Relaxed point defects in BeZnGe2As4 (I-4)

Each is one defect in a periodic cell, named by the atoms that it adds and removes. Nearby atoms may have rearranged, and its site needn't be the most stable one. Unless it was free, the lattice is the bulk crystal's, which may come from another functional.

Ga in place of one Ge atom (As24Be6GaGe11Zn6, charge +1), loosely relaxed in r2SCAN:
48
Lattice="2.7655 -8.2966 -5.5246 2.7655 8.2966 -5.5246 8.2966 -2.7655 5.5246" pbc="T T T"
Zn 5.529 -2.792 -8.391
As 7.027 -1.532 -6.991
As 3.968 1.521 -6.964
As 4.107 -4.041 -6.848
Ga 5.511 0 -6.01
Be 8.269 -2.793 -5.6
Ge 5.56 5.511 -5.498
Ge 5.471 -5.472 -5.408
As 9.556 -1.462 -4.293
As 4.064 4.025 -4.258
As 4.038 -7.003 -4.17
As 12.488 -4.082 -4.238
As 6.999 -4.03 -4.171
As 4.538 -0.951 -3.923
As 6.413 0.865 -3.922
Ge 11.021 -2.73 -2.856
Ge 5.55 -8.337 -2.829
Zn 2.761 -5.514 -2.778
Zn 8.294 -5.517 -2.764
Ge 5.667 -2.695 -2.669
Zn 8.329 -0.082 -2.745
Ge 5.39 2.708 -2.709
Ge 11.074 2.732 -2.75
Zn 8.279 5.516 -2.748
Zn 2.75 0.061 -2.613
As 6.866 -6.902 -1.357
As 4.238 -4.197 -1.357
As 6.814 4.171 -1.364
As 9.769 -9.769 -1.335
As 9.73 -4.144 -1.348
As 1.325 -1.353 -1.302
As 9.717 1.298 -1.345
As 6.949 -1.31 -1.179
As 4.141 1.374 -1.15
Be 5.834 -5.314 -0.258
Be 10.853 -5.648 -0.229
Ge 8.319 -8.324 -0.017
Be 5.555 0.023 0.028
Be 11.015 -0.02 -0.039
Ge 8.272 2.758 -0.026
Be 11.063 5.511 -0.012
Ge 8.354 -2.76 0.111
As 9.766 -6.828 1.31
As 4.277 -1.323 1.304
As 6.867 -4.227 1.378
As 9.815 -1.299 1.396
As 6.851 1.326 1.354
Ge 8.311 0.01 2.777

Ga in place of one Ge atom (As48Be12GaGe23Zn12, charge -1), relaxed in r2SCAN:
96
Lattice="-8.2966 -8.2966 -5.5246 8.2966 -8.2966 -5.5246 5.5311 -5.5311 11.0491" pbc="T T T"
Be -0.002 -16.586 -11.038
As 1.303 -15.282 -9.705
Zn -0.04 -13.833 -8.276
As 1.45 -12.532 -6.852
As 1.467 -18.051 -6.834
Ga 0.003 -16.593 -5.519
Be 2.766 -13.827 -5.503
Ge -0.004 -11.072 -5.523
Ge 5.542 -11.049 -5.507
Be 2.758 -8.3 -5.523
As 4.062 -18.046 -4.195
As 1.463 -15.128 -4.211
As -1.459 -12.525 -4.196
As 4.08 -12.508 -4.2
As -4.071 -9.606 -4.207
As 1.456 -9.616 -4.199
As 6.995 -9.596 -4.181
As -1.464 -6.99 -4.198
As 4.066 -6.992 -4.206
Zn 2.757 -16.564 -2.77
Ge 0.029 -13.834 -2.773
Ge 5.535 -13.821 -2.756
Zn -2.772 -11.071 -2.77
Zn 2.769 -11.062 -2.754
Ge -0.002 -8.303 -2.761
Zn -2.774 -5.537 -2.758
Zn 2.765 -5.537 -2.767
Zn 8.328 -11.047 -2.747
Ge -5.537 -8.323 -2.749
Ge 5.54 -8.262 -2.746
As 4.226 -15.285 -1.321
As 1.304 -12.364 -1.319
As 6.842 -12.355 -1.328
As -1.317 -9.76 -1.326
As 4.227 -9.751 -1.328
As -4.229 -6.84 -1.327
As 1.308 -6.842 -1.329
As 6.835 -6.836 -1.308
As -1.315 -4.224 -1.325
As 4.211 -4.221 -1.327
Be 5.532 -16.589 0.002
Ge 2.757 -13.832 0.007
Ge 8.297 -13.819 0
Be -0.002 -11.061 0.006
Be 5.529 -11.059 0.02
Ge -2.774 -8.297 0.003
Ge 2.771 -8.297 0.004
Be -0.001 -5.535 -0.003
Be 5.531 -5.531 -0.018
Ge 2.76 -2.762 -0.003
As 4.219 -17.9 1.313
As 1.297 -15.291 1.325
As 6.843 -15.282 1.326
As -1.312 -12.376 1.326
As 4.216 -12.38 1.322
As 9.752 -12.368 1.327
As 6.838 -9.761 1.314
As 1.304 -9.746 1.328
As -1.309 -6.844 1.325
As 4.231 -6.845 1.326
As 1.301 -4.223 1.321
Zn 5.535 -8.332 2.748
Ge 2.763 -16.594 2.762
Ge 8.292 -16.596 2.773
Zn -0.006 -13.833 2.759
Zn 5.53 -13.828 2.758
Zn 11.056 -13.826 2.758
Ge -2.772 -11.06 2.763
Ge 2.764 -11.06 2.763
Ge 8.268 -11.056 2.753
Zn -0.004 -8.297 2.766
Ge 2.767 -5.535 2.758
As 4.078 -15.136 4.193
As 9.608 -15.134 4.201
As 1.452 -12.523 4.196
As 6.985 -12.529 4.201
As 12.515 -12.523 4.199
As -1.456 -9.606 4.202
As 4.066 -9.602 4.207
As 9.601 -9.603 4.183
As 1.453 -6.989 4.2
As 6.993 -6.999 4.178
As 4.078 -4.082 4.2
Be 2.765 -13.832 5.519
Ge -0.005 -11.071 5.537
Ge 5.529 -11.067 5.527
Ge 11.05 -11.06 5.517
Be 2.759 -8.297 5.532
Be 8.293 -8.302 5.515
Ge 5.542 -5.544 5.511
Be 2.764 -2.767 5.508
As 6.988 -9.61 6.848
As 4.074 -6.984 6.85
As 1.455 -9.608 6.855
Ge 5.529 -8.299 8.288
As 6.831 -6.831 9.724

One As vacancy (As23Be6Ge12Zn6, charge -3), relaxed in r2SCAN:
47
Lattice="2.7655 -8.2966 -5.5246 2.7655 8.2966 -5.5246 8.2966 -2.7655 5.5246" pbc="T T T"
Zn 5.57 -2.808 -8.224
As 7.033 -1.387 -6.928
As 4.132 1.412 -6.866
As 4.116 -4.081 -6.79
Be 8.331 -2.711 -5.569
Be 13.776 -2.858 -5.462
Be 2.796 -2.774 -5.498
Ge 5.564 -0.076 -5.522
Be 2.807 2.773 -5.544
Ge 5.404 -5.688 -5.279
As 7.049 -4.033 -4.286
As 12.52 -4.144 -4.174
As 9.665 -1.443 -4.241
As 7.03 1.451 -4.24
As 4.109 4.074 -4.217
As 4.072 -1.455 -4.136
Ge 4.827 -7.903 -3.17
Zn 2.956 -5.712 -2.813
Ge 5.608 -2.795 -2.794
Ge 11.063 -2.793 -2.778
Zn 8.322 -0.017 -2.79
Ge 5.557 2.734 -2.778
Zn 8.195 -5.524 -2.727
Zn 2.798 0.045 -2.703
As 6.639 -6.934 -1.499
As 4.316 -4.293 -1.367
As 9.842 -9.812 -1.279
As 9.747 -4.242 -1.306
As 6.843 -1.296 -1.304
As 9.773 1.313 -1.335
As 4.239 1.372 -1.273
As 6.872 4.221 -1.347
As 1.307 -1.231 -1.245
Ge 8.318 -8.224 -0.125
Be 5.625 -5.545 -0.06
Ge 8.318 -2.754 0.011
Ge 2.816 -2.743 -0.036
Be 5.467 -0.027 0.022
Ge 8.263 2.721 0.024
As 6.849 -4.22 1.326
As 9.797 -1.287 1.327
As 9.854 -6.897 1.36
As 4.011 -1.144 1.382
As 6.792 1.272 1.376
Zn 5.508 -2.668 2.745
Ge 8.38 -5.521 2.782
Ge 8.333 0.013 2.812

One As vacancy (As23Be6Ge12Zn6, charge +1), loosely relaxed in r2SCAN:
47
Lattice="2.7655 -8.2966 -5.5246 2.7655 8.2966 -5.5246 8.2966 -2.7655 5.5246" pbc="T T T"
Zn 5.561 -2.835 -8.21
Zn 5.38 2.943 -8.135
As 7.003 -1.37 -6.935
As 4.086 1.418 -6.852
As 4.105 -4.139 -6.761
Be 8.349 -2.757 -5.586
Be 2.807 -2.757 -5.549
Ge 5.56 -0.011 -5.52
Be 2.782 2.761 -5.534
Ge 5.537 5.516 -5.5
Ge 5.458 -5.697 -5.283
As 6.979 -4.047 -4.256
As 4.078 -1.438 -4.194
As 9.602 -1.442 -4.226
As 6.981 1.466 -4.188
As 4.071 4.059 -4.186
As 12.502 -4.152 -4.149
Ge 5.493 -8.112 -2.896
Zn 8.316 -5.478 -2.787
Ge 11.061 -2.762 -2.791
Ge 5.577 -2.736 -2.79
Zn 2.808 0.039 -2.755
Zn 8.302 0.01 -2.78
Ge 5.511 2.75 -2.733
As 6.856 -6.8 -1.352
As 9.75 -9.732 -1.348
As 4.273 -4.202 -1.334
As 9.775 -4.211 -1.345
As 1.35 -1.323 -1.343
As 6.878 -1.302 -1.329
As 9.768 1.293 -1.338
As 6.865 4.21 -1.338
As 4.207 1.307 -1.249
Be 10.793 5.248 -0.232
Ge 8.285 -8.309 -0.032
Be 5.55 -5.535 -0.003
Ge 8.325 -2.753 -0.007
Be 5.551 -0.028 -0.025
Ge 8.288 2.716 -0.009
As 9.763 -6.831 1.259
As 6.844 -4.191 1.31
As 4.197 -1.269 1.315
As 9.775 -1.304 1.331
As 6.827 1.299 1.333
Ge 8.294 -5.53 2.752
Zn 5.516 -2.751 2.753
Ge 8.337 0.018 2.767

One As vacancy (As23Be6Ge12Zn6, charge -1), loosely relaxed in r2SCAN:
47
Lattice="2.7655 -8.2966 -5.5246 2.7655 8.2966 -5.5246 8.2966 -2.7655 5.5246" pbc="T T T"
Zn 5.612 -2.766 -8.246
Zn 5.545 2.791 -8.201
As 4.12 -4.03 -6.847
As 7.071 -1.463 -6.827
As 4.14 1.396 -6.84
Be 2.797 -2.749 -5.569
Be 8.312 -2.816 -5.51
Ge 5.589 -0.078 -5.503
Ge 11.036 -0.008 -5.544
Be 2.817 2.757 -5.536
Ge 5.304 -5.69 -5.337
As 6.966 -4.118 -4.246
As 12.544 -4.114 -4.19
As 4.071 -1.452 -4.171
As 9.608 -1.475 -4.192
As 7.019 1.452 -4.21
As 4.107 4.067 -4.2
Ge 5.181 -8.023 -2.854
Zn 8.274 -5.515 -2.765
Ge 5.592 -2.764 -2.799
Ge 11.082 -2.774 -2.777
Zn 8.295 -0.007 -2.763
Zn 2.823 0.049 -2.735
Ge 5.542 2.731 -2.749
As 9.746 -9.694 -1.38
As 6.833 -6.875 -1.36
As 4.29 -4.199 -1.323
As 9.754 -4.213 -1.33
As 1.349 -1.325 -1.347
As 6.831 -1.289 -1.302
As 9.792 1.289 -1.345
As 4.203 1.37 -1.261
As 6.88 4.215 -1.337
Be 10.778 5.302 -0.275
Be 5.594 -5.547 -0.016
Ge 2.798 -2.75 0.032
Ge 8.319 -2.735 -0.005
Be 5.484 0.003 -0.008
Ge 8.308 2.732 -0.018
As 9.824 -6.897 1.27
As 6.86 -4.198 1.325
As 9.784 -1.29 1.334
As 6.83 1.312 1.316
As 4.098 -1.183 1.378
Ge 8.34 -5.554 2.732
Zn 5.484 -2.709 2.715
Ge 8.346 0.081 2.754

One As vacancy (As23Be6Ge12Zn6, charge -2, atomic moments summing to 0.5 μB), relaxed in r2SCAN:
47
Lattice="2.7655 -8.2966 -5.5246 2.7655 8.2966 -5.5246 8.2966 -2.7655 5.5246" pbc="T T T"
Ge 7.864 0.315 -8.399
Zn 5.594 -2.763 -8.26
As 4.113 -4.035 -6.852
As 4.154 1.412 -6.866
As 7.048 -1.447 -6.837
Be 2.788 -2.77 -5.547
Be 8.332 -2.779 -5.521
Ge 5.563 -0.074 -5.496
Be 2.817 2.765 -5.549
Ge 5.306 -5.663 -5.312
As 6.994 -4.08 -4.263
As 12.546 -4.1 -4.201
As 4.058 -1.462 -4.154
As 9.635 -1.458 -4.2
As 7.018 1.448 -4.206
As 4.105 4.073 -4.213
Zn 2.941 -5.691 -2.817
Zn 8.242 -5.516 -2.759
Ge 5.594 -2.782 -2.791
Ge 11.086 -2.78 -2.775
Zn 8.309 -0.008 -2.753
Ge 5.537 2.738 -2.752
Zn 2.809 0.054 -2.725
As 9.768 -9.747 -1.377
As 6.789 -6.876 -1.363
As 4.293 -4.262 -1.358
As 9.751 -4.223 -1.325
As 1.325 -1.268 -1.305
As 6.824 -1.291 -1.297
As 9.788 1.312 -1.332
As 4.195 1.383 -1.256
As 6.879 4.219 -1.342
Be 10.866 5.383 -0.163
Ge 8.307 -8.289 -0.055
Be 5.595 -5.538 -0.011
Ge 2.799 -2.753 -0.015
Ge 8.315 -2.744 -0.001
Be 5.456 -0.007 0.004
Ge 8.285 2.733 0.016
As 9.85 -6.925 1.303
As 6.862 -4.21 1.333
As 9.788 -1.284 1.321
As 6.792 1.284 1.334
As 4.048 -1.166 1.374
Zn 5.478 -2.695 2.705
Ge 8.374 -5.542 2.759
Ge 8.328 0.059 2.761

One Be vacancy (As24Be5Ge12Zn6, charge -2), loosely relaxed in r2SCAN:
47
Lattice="2.7655 -8.2966 -5.5246 2.7655 8.2966 -5.5246 8.2966 -2.7655 5.5246" pbc="T T T"
Zn 5.488 -2.705 -8.355
As 4.085 -4.053 -6.878
As 6.987 -1.441 -6.881
As 4.073 1.447 -6.872
Be 8.304 -2.743 -5.551
Ge 5.501 -5.529 -5.5
Ge 5.519 -0.008 -5.534
As 4.043 -7.096 -4.325
As 12.559 -3.975 -4.316
As 7 -4.058 -4.219
As 4.044 -1.445 -4.173
As 9.606 -1.446 -4.198
As 6.979 1.453 -4.199
As 4.075 4.079 -4.204
Ge 5.535 -8.249 -2.798
Zn 2.823 -5.603 -2.836
Zn 8.284 -5.528 -2.763
Ge 5.532 -2.777 -2.775
Ge 11.07 -2.816 -2.794
Zn 8.285 -0.008 -2.757
Ge 5.523 2.77 -2.76
Zn 2.685 -0.046 -2.68
As 6.845 -6.838 -1.306
As 4.244 -4.269 -1.346
As 9.735 -4.219 -1.312
As 6.829 -1.322 -1.309
As 4.198 1.322 -1.32
As 9.745 1.303 -1.329
As 6.86 4.223 -1.324
As 9.871 -9.78 -1.216
As 1.226 -1.309 -1.185
Ge 8.322 -8.324 -0.049
Be 5.554 -5.529 0.012
Be 11.061 -5.541 -0.007
Ge 2.784 -2.781 -0.037
Ge 8.289 -2.775 0.027
Be 5.507 -0.003 -0.001
Be 11.058 -0.016 -0.007
Ge 8.318 2.781 0.032
As 9.761 -6.873 1.311
As 4.245 -1.337 1.347
As 6.822 1.319 1.309
As 6.854 -4.237 1.375
As 9.744 -1.312 1.353
Ge 8.37 -5.545 2.787
Zn 5.61 -2.714 2.83
Ge 8.244 0.002 2.773

One Zn vacancy (As24Be6Ge12Zn5, charge -2), loosely relaxed in r2SCAN:
47
Lattice="2.7655 -8.2966 -5.5246 2.7655 8.2966 -5.5246 8.2966 -2.7655 5.5246" pbc="T T T"
Zn 5.529 -2.77 -8.275
As 4.246 1.552 -6.989
As 4.084 -4.085 -6.824
As 6.989 -1.451 -6.843
Ge 5.491 0.016 -5.554
Be 2.835 2.738 -5.596
Be 2.797 -8.222 -5.466
Ge 5.503 -5.586 -5.482
Be 8.301 -2.762 -5.526
As 6.986 -4.082 -4.21
As 12.526 -4.058 -4.184
As 4.08 -1.472 -4.192
As 9.623 -1.456 -4.195
As 6.992 1.447 -4.217
As 4.075 4.084 -4.206
As 3.966 -6.822 -4.034
Ge 5.482 -8.263 -2.801
Zn 8.291 -5.529 -2.761
Zn 2.763 -0.021 -2.756
Zn 8.294 -0.003 -2.769
Ge 5.539 2.761 -2.781
Ge 5.495 -2.829 -2.741
Ge 11.102 -2.726 -2.718
As 4.047 -4.337 -1.489
As 9.752 -9.734 -1.315
As 6.827 -6.844 -1.327
As 9.769 -4.238 -1.311
As 1.295 -1.291 -1.289
As 6.839 -1.338 -1.332
As 4.228 1.309 -1.331
As 9.771 1.319 -1.341
As 6.853 4.218 -1.323
Be 5.466 -5.497 -0.078
Ge 2.805 -2.797 -0.05
Ge 8.327 -8.237 0.037
Ge 8.301 -2.781 -0.004
Be 5.539 -0.009 -0.012
Ge 8.321 2.767 0.003
Be 11.025 -5.586 0.06
As 6.812 -4.218 1.305
As 4.205 -1.301 1.317
As 9.787 -1.317 1.296
As 6.851 1.308 1.326
As 9.844 -6.972 1.475
Ge 8.334 -5.533 2.717
Zn 5.534 -2.741 2.756
Ge 8.325 -0.005 2.753

One Ge vacancy (As24Be6Ge11Zn6, charge -4), loosely relaxed in r2SCAN:
47
Lattice="2.7655 -8.2966 -5.5246 2.7655 8.2966 -5.5246 8.2966 -2.7655 5.5246" pbc="T T T"
Be 5.538 -0.008 -11.012
Zn 5.655 -2.673 -8.175
Ge 8.28 -0.146 -8.226
Zn 5.43 2.673 -8.158
As 4.092 -4.066 -6.837
As 6.885 -1.269 -6.671
As 4.125 1.325 -6.65
Be 8.199 -2.73 -5.603
Be 2.805 2.787 -5.606
Ge 5.534 -5.58 -5.521
Be 2.777 -2.73 -5.477
Ge 11.028 -0.02 -5.492
Ge 5.55 5.5 -5.526
Be 8.275 2.692 -5.445
As 4.224 -1.394 -4.385
As 6.818 1.354 -4.382
As 6.957 -4.084 -4.193
As 9.53 -1.47 -4.215
As 4.065 4.097 -4.167
As 4.084 -7.017 -4.132
As 12.503 -4.043 -4.122
Zn 2.86 -0.111 -2.881
Zn 8.223 0.123 -2.887
Ge 5.648 2.741 -2.852
Zn 8.283 -5.531 -2.76
Ge 5.397 -2.759 -2.83
Zn 8.288 5.521 -2.767
Ge 11.077 -2.603 -2.699
As 9.761 -4.202 -1.35
As 6.845 -1.329 -1.411
As 4.242 1.315 -1.397
As 9.752 -9.756 -1.317
As 6.84 -6.869 -1.33
As 4.236 -4.282 -1.298
As 1.34 -1.29 -1.323
As 9.727 1.316 -1.329
As 6.803 4.261 -1.299
Be 5.564 -0.002 -0.081
Ge 8.291 -2.753 -0.029
Ge 8.315 2.83 -0.012
As 9.781 -6.866 1.328
As 6.855 -4.24 1.324
As 4.274 -1.302 1.27
As 9.785 -1.308 1.3
As 6.856 1.319 1.305
Ge 8.323 -5.543 2.768
Ge 8.323 -0.01 2.752

One Ge vacancy (As24Be6Ge11Zn6, charge -3, atomic moments summing to 0.6 μB), relaxed in r2SCAN:
47
Lattice="2.7655 -8.2966 -5.5246 2.7655 8.2966 -5.5246 8.2966 -2.7655 5.5246" pbc="T T T"
Be 5.54 -0.003 -11.023
Zn 5.619 -2.696 -8.206
Ge 8.278 -0.118 -8.238
Zn 5.469 2.711 -8.207
As 4.086 -4.066 -6.841
As 6.881 -1.311 -6.713
As 4.146 1.382 -6.709
Ge 5.542 -5.569 -5.535
Be 2.785 -2.741 -5.462
Be 8.209 -2.737 -5.55
Ge 11.033 -0.023 -5.499
Be 2.793 2.777 -5.529
Ge 5.552 5.503 -5.529
Be 8.277 2.704 -5.441
As 4.23 -1.387 -4.401
As 6.806 1.379 -4.391
As 4.091 -7.004 -4.157
As 6.955 -4.083 -4.187
As 12.507 -4.061 -4.152
As 9.541 -1.453 -4.193
As 4.089 4.09 -4.162
Zn 2.869 -0.121 -2.871
Zn 8.199 0.112 -2.877
Zn 8.284 -5.534 -2.756
Ge 5.4 -2.747 -2.829
Ge 5.651 2.746 -2.823
Zn 8.287 5.524 -2.771
Ge 11.085 -2.656 -2.703
Ge 11.083 2.757 -2.745
As 6.837 -1.33 -1.401
As 4.244 1.313 -1.391
As 9.75 -9.76 -1.323
As 6.838 -6.863 -1.323
As 4.243 -4.27 -1.305
As 9.757 -4.214 -1.337
As 1.343 -1.291 -1.321
As 9.73 1.29 -1.342
As 6.811 4.273 -1.294
Be 5.554 0 -0.067
Ge 8.289 -2.753 -0.025
Ge 8.307 2.807 -0.012
As 9.758 -6.856 1.324
As 6.855 -4.237 1.324
As 4.263 -1.303 1.278
As 9.775 -1.324 1.323
As 6.85 1.317 1.309
Ge 8.316 -0.008 2.758

One interstitial As atom (As25Be6Ge12Zn6, charge +1), loosely relaxed in r2SCAN:
49
Lattice="2.7655 -8.2966 -5.5246 2.7655 8.2966 -5.5246 8.2966 -2.7655 5.5246" pbc="T T T"
Zn 5.539 -2.634 -8.361
Zn 5.514 2.741 -8.276
As 4.109 -3.978 -6.851
As 7.008 -1.38 -6.893
As 4.048 1.485 -6.822
Ge 5.65 -5.383 -5.586
Ge 5.579 0.048 -5.552
Be 2.769 -2.719 -5.497
Be 8.293 -2.66 -5.528
Be 12.969 -2.711 -5.422
Ge 11.037 0.072 -5.439
As 3.824 7.569 -5.068
As 7.082 -3.996 -4.19
As 4.156 -1.418 -4.239
As 6.985 1.522 -4.195
As 4.072 4.141 -4.23
As 4.337 -6.839 -4.14
As 9.523 -1.344 -4.148
As 12.115 -4.088 -3.988
Zn 2.968 0.208 -2.938
Ge 5.585 -2.743 -2.77
Ge 5.535 2.851 -2.788
Ge 5.701 -8.271 -2.704
Zn 8.306 -5.484 -2.712
Zn 8.262 0.118 -2.706
Zn 8.25 5.548 -2.728
Ge 10.826 -2.671 -2.598
As 1.819 -1.499 -1.645
As 9.596 -9.598 -1.356
As 4.401 -4.365 -1.381
As 6.84 -1.272 -1.298
As 4.282 1.387 -1.327
As 9.738 1.404 -1.253
As 6.799 4.283 -1.296
As 6.902 -6.789 -1.235
As 9.649 -4.175 -1.176
Ge 2.982 -2.929 -0.052
Be 5.531 0.006 -0.001
Be 11.057 0.058 0.004
Ge 8.14 2.757 0.039
Be 5.613 -5.542 0.052
Ge 8.218 -2.723 0.097
As 4.289 -1.328 1.289
As 9.727 -1.245 1.334
As 9.787 -6.82 1.365
As 6.812 -4.186 1.421
As 6.768 1.283 1.39
Ge 8.31 -5.515 2.774
Ge 8.327 0.056 2.805

One interstitial As atom (As25Be6Ge12Zn6, charge +3), loosely relaxed in r2SCAN:
49
Lattice="2.7655 -8.2966 -5.5246 2.7655 8.2966 -5.5246 8.2966 -2.7655 5.5246" pbc="T T T"
Zn 5.669 -2.539 -8.076
As 4.131 1.418 -6.912
As 4.026 -4.133 -6.846
As 7.111 -1.316 -6.757
Ge 5.571 -5.538 -5.52
Be 8.306 -2.741 -5.481
Ge 5.548 0.047 -5.486
Ge 11.039 0.024 -5.511
As 4.247 3.954 -4.367
As 12.474 -4.061 -4.276
As 4.078 -6.962 -4.21
As 6.999 -4.067 -4.208
As 4.097 -1.451 -4.232
As 9.626 -1.452 -4.173
As 7.026 1.497 -4.185
Ge 5.581 -8.23 -2.801
Zn 2.788 -5.504 -2.787
Zn 8.285 -5.517 -2.77
Ge 5.536 -2.765 -2.789
Zn 2.831 -0.016 -2.79
Zn 8.276 -0.04 -2.754
Ge 11.047 -2.784 -2.737
Ge 5.561 2.718 -2.696
As 1.315 -1.266 -1.383
As 9.749 1.367 -1.388
As 6.768 4.326 -1.38
As 9.655 -9.819 -1.259
As 6.85 -6.803 -1.319
As 4.225 -4.21 -1.344
As 9.725 -4.221 -1.336
As 6.812 -1.302 -1.338
As 4.213 1.294 -1.324
Ge 8.249 -2.772 -0.058
Ge 2.816 -2.657 -0.098
Be 11.102 -0.127 -0.125
Ge 8.164 2.826 -0.114
Be 5.531 -5.496 -0.016
Be 11.05 -5.459 -0.026
Be 0.052 0.012 -0.025
Be 5.524 -0.008 -0.022
As 9.795 -6.851 1.283
As 6.842 -4.216 1.312
As 9.726 -1.376 1.328
As 4.238 -1.286 1.316
As 6.793 1.316 1.308
As 10.072 1.476 1.438
Ge 8.354 -5.504 2.688
Zn 5.532 -2.766 2.704
Ge 8.17 -0.113 2.792

One interstitial As atom (As25Be6Ge12Zn6, charge -1), loosely relaxed in r2SCAN:
49
Lattice="2.7655 -8.2966 -5.5246 2.7655 8.2966 -5.5246 8.2966 -2.7655 5.5246" pbc="T T T"
Zn 5.533 -2.736 -8.316
Zn 5.489 2.783 -8.262
Ge 8.299 -0.027 -8.238
As 4.155 -4.089 -6.868
As 6.993 -1.507 -6.82
As 4.069 1.488 -6.743
Be 2.882 -2.738 -5.623
Ge 5.53 -5.56 -5.478
Be 8.231 -2.822 -5.526
Be 13.794 -2.744 -5.466
Ge 5.541 -0.047 -5.515
Ge 11.059 0.018 -5.469
Ge 5.534 5.521 -5.48
Be 8.243 2.775 -5.434
As 9.552 -1.533 -4.25
As 4.102 -1.506 -4.151
As 4.049 4.088 -4.189
As 4.055 -6.993 -4.127
As 6.984 -4.122 -4.139
As 12.465 -4.015 -4.126
As 6.949 1.472 -4.149
Zn 8.234 -0.027 -2.832
Ge 5.523 -2.826 -2.702
Ge 11.034 -2.69 -2.71
Zn 2.839 -0.062 -2.676
Ge 5.49 2.766 -2.742
Zn 8.187 -5.507 -2.557
As 10.539 0.806 -2.184
As 9.752 -9.733 -1.27
As 4.188 -4.257 -1.271
As 9.76 -4.188 -1.286
As 6.84 -1.316 -1.31
As 4.249 1.306 -1.257
As 6.743 4.32 -1.345
As 6.756 -6.853 -1.198
As 1.34 -1.26 -1.223
As 8.886 0.931 -0.432
Ge 8.314 -2.748 0.047
Be 5.553 0.023 0.065
Be 11.007 0.04 0.058
Ge 8.036 2.969 0.192
As 9.916 -6.79 1.192
As 6.854 -4.197 1.36
As 9.803 -1.391 1.433
As 4.241 -1.309 1.354
As 6.68 1.343 1.545
Ge 8.514 -5.401 2.649
Zn 5.56 -2.74 2.804
Ge 8.3 0.006 2.794

One interstitial As atom (As25Be6Ge12Zn6, charge -3), relaxed in r2SCAN:
49
Lattice="2.7655 -8.2966 -5.5246 2.7655 8.2966 -5.5246 8.2966 -2.7655 5.5246" pbc="T T T"
Be 5.576 0.017 -10.966
Zn 5.55 -2.513 -8.325
Ge 8.34 -0.038 -8.241
As 4.164 -4.041 -6.954
As 7.076 -1.484 -6.752
As 4.029 1.668 -6.705
Be 2.894 -2.712 -5.661
Ge 5.556 0.038 -5.583
Ge 5.545 -5.508 -5.524
Be 8.36 -2.76 -5.468
Be 8.294 2.746 -5.482
Ge 5.519 5.462 -5.484
Be 2.67 2.895 -5.308
As 4.115 -6.992 -4.15
As 7.006 -4.054 -4.179
As 4.112 -1.436 -4.206
As 9.525 -1.362 -4.16
As 6.95 1.503 -4.176
As 12.444 -3.857 -4.146
As 4.074 4.136 -4.077
Zn 2.761 -5.517 -2.767
Ge 5.525 -2.77 -2.752
Zn 8.269 -5.468 -2.67
Ge 11.086 -2.545 -2.704
Zn 2.8 -0.009 -2.732
Ge 5.585 2.874 -2.684
Zn 8.331 5.451 -2.656
Zn 8.163 0.156 -2.636
As 10.377 0.816 -1.89
As 9.809 -9.772 -1.28
As 6.847 -6.833 -1.266
As 4.239 -4.245 -1.305
As 9.799 -4.129 -1.341
As 1.358 -1.306 -1.276
As 6.825 -1.342 -1.264
As 4.248 1.328 -1.29
As 6.894 4.214 -1.14
Ge 7.646 1.907 -0.631
Ge 8.329 -8.309 0.018
Ge 8.299 -2.793 0.041
Be 5.428 -0.099 0.087
As 9.849 2.177 0.121
As 9.965 -6.821 1.134
As 6.88 -4.266 1.375
As 4.211 -1.429 1.385
As 9.724 -1.331 1.384
As 6.587 1.21 1.471
Ge 8.534 -5.555 2.632
Ge 8.244 0.026 2.759

One interstitial As atom (As25Be6Ge12Zn6, charge +2, atomic moments summing to 0.6 μB), relaxed in r2SCAN:
49
Lattice="2.7655 -8.2966 -5.5246 2.7655 8.2966 -5.5246 8.2966 -2.7655 5.5246" pbc="T T T"
Zn 5.301 -2.192 -7.968
As 4.049 -4.184 -6.878
As 4.113 1.431 -6.919
As 7.075 -1.338 -6.76
Ge 5.596 -5.552 -5.523
Be 8.314 -2.741 -5.496
Ge 5.55 0.067 -5.468
As 4.383 3.779 -4.46
As 12.418 -3.895 -4.261
As 4.075 -6.95 -4.219
As 7.014 -4.063 -4.22
As 4.09 -1.449 -4.233
As 9.56 -1.37 -4.197
As 7.033 1.494 -4.159
As 2.095 4.237 -3.947
Ge 5.555 -8.242 -2.798
Zn 2.777 -5.489 -2.793
Zn 8.3 -5.542 -2.806
Ge 5.544 -2.765 -2.804
Ge 10.976 -2.688 -2.777
Zn 2.776 -0.03 -2.796
Zn 8.282 5.502 -2.797
Zn 8.272 0.001 -2.71
Ge 5.598 2.717 -2.658
As 4.232 -4.199 -1.358
As 9.737 -4.229 -1.384
As 9.678 -9.788 -1.316
As 6.844 -6.797 -1.345
As 1.297 -1.285 -1.348
As 6.826 -1.333 -1.327
As 4.212 1.264 -1.341
As 9.795 1.338 -1.342
As 6.828 4.274 -1.309
Be 11.073 -5.457 -0.063
Ge 2.822 -2.675 -0.07
Be 11.024 -0.204 -0.116
Ge 8.278 -8.265 -0.025
Be 5.517 -5.518 -0.026
Ge 8.231 -2.856 -0.049
Be 5.529 -0.02 -0.025
Be 0.025 0.057 -0.045
Ge 8.275 2.796 -0.027
As 9.796 -6.835 1.255
As 6.807 -4.264 1.323
As 9.694 -1.443 1.276
As 4.243 -1.292 1.335
As 6.826 1.308 1.282
Ge 8.345 -5.527 2.703
Ge 8.198 -0.115 2.707
